Relaxed crystal structures

Mn3RhN (Amm2), relaxed in r2SCAN:
{"group": "Amm2", "cell": {"a": 17.813, "b": 2.895, "c": 4.744}, "sites": [["Mn", "2a", 0, 0, 0], ["Mn", "2b", 0.5, 0, 0.072], ["Mn", "4c", 0.1228, 0, 0.39], ["Mn", "4c", 0.2642, 0, 0.3892], ["Rh", "4c", 0.383, 0, 0.7267], ["N", "4c", 0.1911, 0, 0.7213]]}
